Relaxed structures: P63/mmc SrIn2P2(0001) on P-3m1 BaMg2As2(0001)

9 cells of SrIn2P2(0001) on 7 of BaMg2As2(0001), with [1-210] along [5-4-10]; the film is strained by −4.1% and −4.1% in the plane and +2.6% along its normal. The learned potential PET-MAD placed the film on the substrate, for up to three pairs of terminations. DFT then relaxed up to 6 Å on each side of the interface, with the rest of the substrate held and the rest of the film rigid, and the same atoms of each slab alone.

The interface (42 As, 21 Ba, 54 In, 42 Mg, 54 P and 27 Sr atoms), relaxed in r2SCAN+rVV10:
240
Lattice="-2.234 11.6083 0 -8.9361 -7.7389 0 0 0 61.44" pbc="T T F"
Mg -8.941 -2.578 6.503
Mg -4.473 -2.578 6.503
Mg -6.707 1.292 6.503
Mg -2.239 1.292 6.503
Mg -8.941 5.161 6.503
Mg -4.473 5.161 6.503
Mg -2.239 9.03 6.503
As -8.939 -5.159 7.08
As -6.705 -1.289 7.08
As -2.237 -1.289 7.08
As -8.939 2.58 7.08
As -4.471 2.58 7.08
As -6.705 6.449 7.08
As -2.237 6.449 7.08
Ba -8.934 -7.734 9.277
Ba -6.7 -3.865 9.277
Ba -8.934 0.005 9.277
Ba -4.466 0.005 9.277
Ba -6.7 3.874 9.277
Ba -2.232 3.874 9.277
Ba -4.466 7.744 9.277
As -8.936 -2.58 11.383
As -4.468 -2.58 11.383
As -6.702 1.29 11.383
As -2.234 1.29 11.383
As -8.936 5.159 11.383
As -4.468 5.159 11.383
As -2.234 9.029 11.383
Mg -8.936 -5.159 12.181
Mg -6.702 -1.29 12.181
Mg -2.234 -1.29 12.181
Mg -8.936 2.58 12.181
Mg -4.468 2.58 12.181
Mg -6.702 6.449 12.181
Mg -2.234 6.449 12.181
Mg -8.936 -2.58 14.078
Mg -4.468 -2.58 14.078
Mg -6.702 1.29 14.078
Mg -2.234 1.29 14.078
Mg -8.936 5.159 14.078
Mg -4.468 5.159 14.078
Mg -2.234 9.029 14.078
As -8.936 -5.159 14.877
As -6.702 -1.29 14.877
As -2.234 -1.29 14.877
As -8.936 2.58 14.877
As -4.468 2.58 14.877
As -6.702 6.449 14.877
As -2.234 6.449 14.877
Ba -6.702 -3.869 16.994
Ba -8.936 0 16.994
Ba -4.468 0 16.994
Ba 0 0 16.994
Ba -6.702 3.869 16.994
Ba -2.234 3.869 16.994
Ba -4.468 7.739 16.994
As -8.936 -2.58 19.111
As -4.468 -2.58 19.111
As -6.702 1.29 19.111
As -2.234 1.29 19.111
As -8.936 5.159 19.111
As -4.468 5.159 19.111
As -2.234 9.029 19.111
Mg -8.936 -5.159 19.91
Mg -6.702 -1.29 19.91
Mg -2.234 -1.29 19.91
Mg -8.936 2.58 19.91
Mg -4.468 2.58 19.91
Mg -6.702 6.449 19.91
Mg -2.234 6.449 19.91
Mg -8.936 -2.58 21.807
Mg -4.468 -2.58 21.807
Mg -6.702 1.29 21.807
Mg -2.234 1.29 21.807
Mg -8.936 5.159 21.807
Mg -4.468 5.159 21.807
Mg -2.234 9.029 21.807
As -8.936 -5.159 22.605
As -6.702 -1.29 22.605
As -2.234 -1.29 22.605
As -8.936 2.58 22.605
As -4.468 2.58 22.605
As -6.702 6.449 22.605
As -2.234 6.449 22.605
Ba -6.649 3.889 24.649
Ba -2.228 11.566 24.626
Ba -6.765 -3.834 24.686
Ba -8.959 0.001 24.742
Ba -4.446 -0.04 24.693
Ba -2.239 3.868 24.748
Ba -4.492 7.773 24.892
As -8.934 5.157 26.356
As -6.688 1.272 26.529
As -2.224 1.311 26.538
As -9.047 -2.74 27.239
As -4.67 5.224 27.248
As -2.062 8.994 27.203
As -4.282 -2.408 27.273
Mg -8.861 -5.473 27.51
Mg -4.5 2.432 27.487
Mg -8.676 2.758 27.501
Mg -6.714 -1.177 27.601
Mg -7.11 6.523 27.672
Mg -1.882 -0.958 27.787
Mg -2.331 6.367 27.865
In -1.817 8.689 29.918
In -6.384 -4.632 30.041
In -9.732 -3.238 29.955
In -3.728 -2.051 29.97
In -0.228 0.868 29.985
In -4.844 5.636 29.962
In -4.055 1.913 30.124
In -7.846 3.331 30.099
In -7.127 -0.564 30.188
P -2.491 6.314 30.735
P -3.559 10.241 30.876
P -6.246 7.409 31.237
P -1.82 2.519 31.268
P -7.717 -2.802 31.395
P -4.833 -0.215 31.367
P -8.652 1.129 31.352
P -5.583 3.654 31.352
P -9.321 4.943 31.515
Sr -2.56 0.301 33.21
Sr -3.346 4.138 33.245
Sr -4.041 8.008 33.168
Sr -8.552 -4.919 33.316
Sr -5.529 -2.39 33.271
Sr -9.285 -1.082 33.251
Sr -6.347 1.521 33.254
Sr -10.089 2.822 33.287
Sr -7.072 5.393 33.309
P -6.317 -4.489 35.25
P -3.338 -1.909 35.25
P -7.062 -0.619 35.25
P -0.36 0.67 35.25
P -4.083 1.96 35.25
P -7.806 3.25 35.25
P -1.104 4.54 35.25
P -4.828 5.83 35.25
P -1.849 8.409 35.25
In -7.806 -2.769 36.443
In -4.827 -0.19 36.443
In -8.55 1.1 36.443
In -1.848 2.39 36.443
In -5.572 3.68 36.443
In -9.295 4.97 36.443
In -2.593 6.259 36.443
In -6.316 7.549 36.443
In -3.337 10.129 36.443
In -7.797 -2.77 39.22
In -4.818 -0.19 39.22
In -8.542 1.1 39.22
In -1.84 2.389 39.22
In -5.563 3.679 39.22
In -9.286 4.969 39.22
In -2.584 6.259 39.22
In -6.308 7.549 39.22
In -3.329 10.128 39.22
P -6.308 -4.489 40.413
P -3.329 -1.909 40.413
P -7.052 -0.62 40.413
P -0.35 0.67 40.413
P -4.074 1.96 40.413
P -7.797 3.25 40.413
P -1.095 4.54 40.413
P -4.818 5.829 40.413
P -1.839 8.409 40.413
Sr -8.543 -4.918 42.42
Sr -5.564 -2.339 42.42
Sr -9.288 -1.049 42.42
Sr -2.585 0.241 42.42
Sr -6.309 1.531 42.42
Sr -10.032 2.821 42.42
Sr -3.33 4.11 42.42
Sr -7.053 5.4 42.42
Sr -4.075 7.98 42.42
P -7.797 -2.769 44.428
P -4.818 -0.189 44.428
P -8.541 1.1 44.428
P -1.839 2.39 44.428
P -5.563 3.68 44.428
P -9.286 4.97 44.428
P -2.584 6.26 44.428
P -6.307 7.55 44.428
P -3.329 10.129 44.428
In -6.308 -4.489 45.62
In -3.329 -1.909 45.62
In -7.053 -0.619 45.62
In -0.35 0.671 45.62
In -4.074 1.96 45.62
In -7.797 3.25 45.62
In -1.095 4.54 45.62
In -4.819 5.83 45.62
In -1.84 8.409 45.62
In -6.319 -4.489 48.396
In -3.34 -1.909 48.396
In -7.064 -0.619 48.396
In -0.361 0.671 48.396
In -4.085 1.961 48.396
In -7.808 3.25 48.396
In -1.106 4.54 48.396
In -4.83 5.83 48.396
In -1.851 8.41 48.396
P -7.808 -2.769 49.591
P -4.829 -0.189 49.591
P -8.553 1.101 49.591
P -1.851 2.391 49.591
P -5.574 3.68 49.591
P -9.297 4.97 49.591
P -2.595 6.26 49.591
P -6.319 7.55 49.591
P -3.34 10.129 49.591
Sr -8.552 -4.919 51.646
Sr -5.573 -2.339 51.646
Sr -9.296 -1.049 51.646
Sr -2.595 0.241 51.646
Sr -6.318 1.53 51.646
Sr -10.041 2.82 51.646
Sr -3.339 4.11 51.646
Sr -7.062 5.4 51.646
Sr -4.084 7.98 51.646
P -6.317 -4.488 53.608
P -3.339 -1.909 53.608
P -7.062 -0.619 53.608
P -0.36 0.671 53.608
P -4.083 1.961 53.608
P -7.807 3.251 53.608
P -1.105 4.54 53.608
P -4.828 5.83 53.608
P -1.849 8.41 53.608
In -7.808 -2.769 54.882
In -4.829 -0.19 54.882
In -8.553 1.1 54.882
In -1.851 2.39 54.882
In -5.574 3.68 54.882
In -9.297 4.97 54.882
In -2.595 6.259 54.882
In -6.319 7.549 54.882
In -3.34 10.129 54.882

The strained slab of P63/mmc SrIn2P2(0001) alone (54 In, 54 P and 27 Sr atoms), relaxed in r2SCAN+rVV10:
135
Lattice="-2.234 11.6083 0 -8.9361 -7.7389 0 0 0 40.32" pbc="T T F"
In -6.843 -0.756 7.414
In -0.576 0.557 7.42
In -4.809 6.084 7.414
In -3.328 -1.898 7.614
In -1.105 4.542 8.062
In -7.803 3.252 8.53
In -6.261 -4.495 8.567
In -4.119 1.925 8.569
In -1.864 8.463 8.569
P -8.393 0.938 9.065
P -5.505 3.903 9.075
P -9.507 4.922 9.078
P -7.807 -2.698 9.217
P -1.789 2.362 9.216
P -2.648 6.227 9.225
P -4.857 -0.265 9.278
P -6.229 7.569 9.269
P -3.381 10.203 9.284
Sr -8.584 -4.926 11.245
Sr -5.544 -2.305 11.228
Sr -9.266 -1.072 11.247
Sr -2.578 0.206 11.228
Sr -3.326 4.149 11.248
Sr -4.121 7.99 11.227
Sr -6.315 1.495 11.288
Sr -10.07 2.844 11.291
Sr -7.024 5.424 11.287
P -6.314 -4.486 13.24
P -3.336 -1.906 13.24
P -7.059 -0.616 13.24
P -0.357 0.673 13.24
P -4.08 1.963 13.24
P -7.804 3.253 13.24
P -1.102 4.543 13.24
P -4.825 5.833 13.24
P -1.846 8.412 13.24
In -7.803 -2.766 14.433
In -4.824 -0.187 14.433
In -8.547 1.103 14.433
In -1.845 2.393 14.433
In -5.569 3.683 14.433
In -9.292 4.973 14.433
In -2.59 6.262 14.433
In -6.313 7.552 14.433
In -3.335 10.132 14.433
In -7.794 -2.767 17.21
In -4.816 -0.187 17.21
In -8.539 1.103 17.21
In -1.837 2.393 17.21
In -5.56 3.682 17.21
In -9.284 4.972 17.21
In -2.581 6.262 17.21
In -6.305 7.552 17.21
In -3.326 10.131 17.21
P -6.305 -4.486 18.403
P -3.326 -1.907 18.403
P -7.05 -0.617 18.403
P -0.347 0.673 18.403
P -4.071 1.963 18.403
P -7.794 3.253 18.403
P -1.092 4.543 18.403
P -4.815 5.832 18.403
P -1.837 8.412 18.403
Sr -8.54 -4.915 20.41
Sr -5.561 -2.336 20.41
Sr -9.285 -1.046 20.41
Sr -2.583 0.244 20.41
Sr -6.306 1.534 20.41
Sr -10.03 2.824 20.41
Sr -3.327 4.113 20.41
Sr -7.051 5.403 20.41
Sr -4.072 7.983 20.41
P -7.794 -2.766 22.417
P -4.815 -0.186 22.417
P -8.539 1.103 22.417
P -1.836 2.393 22.417
P -5.56 3.683 22.417
P -9.283 4.973 22.417
P -2.581 6.263 22.417
P -6.304 7.553 22.417
P -3.326 10.132 22.417
In -6.305 -4.486 23.609
In -3.326 -1.906 23.609
In -7.05 -0.616 23.609
In -0.348 0.674 23.609
In -4.071 1.963 23.609
In -7.794 3.253 23.609
In -1.092 4.543 23.609
In -4.816 5.833 23.609
In -1.837 8.413 23.609
In -6.316 -4.486 26.386
In -3.337 -1.906 26.386
In -7.061 -0.616 26.386
In -0.359 0.674 26.386
In -4.082 1.964 26.386
In -7.806 3.253 26.386
In -1.103 4.543 26.386
In -4.827 5.833 26.386
In -1.848 8.413 26.386
P -7.805 -2.766 27.581
P -4.827 -0.186 27.581
P -8.55 1.104 27.581
P -1.848 2.393 27.581
P -5.571 3.683 27.581
P -9.295 4.973 27.581
P -2.593 6.263 27.581
P -6.316 7.553 27.581
P -3.337 10.132 27.581
Sr -8.549 -4.916 29.636
Sr -5.57 -2.336 29.636
Sr -9.294 -1.046 29.636
Sr -2.592 0.244 29.636
Sr -6.315 1.534 29.636
Sr -10.038 2.823 29.636
Sr -3.336 4.113 29.636
Sr -7.06 5.403 29.636
Sr -4.081 7.983 29.636
P -6.315 -4.485 31.598
P -3.336 -1.906 31.598
P -7.059 -0.616 31.598
P -0.357 0.674 31.598
P -4.081 1.964 31.598
P -7.804 3.254 31.598
P -1.102 4.543 31.598
P -4.825 5.833 31.598
P -1.847 8.413 31.598
In -7.805 -2.766 32.872
In -4.827 -0.187 32.872
In -8.55 1.103 32.872
In -1.848 2.393 32.872
In -5.571 3.683 32.872
In -9.295 4.973 32.872
In -2.593 6.262 32.872
In -6.316 7.552 32.872
In -3.337 10.132 32.872
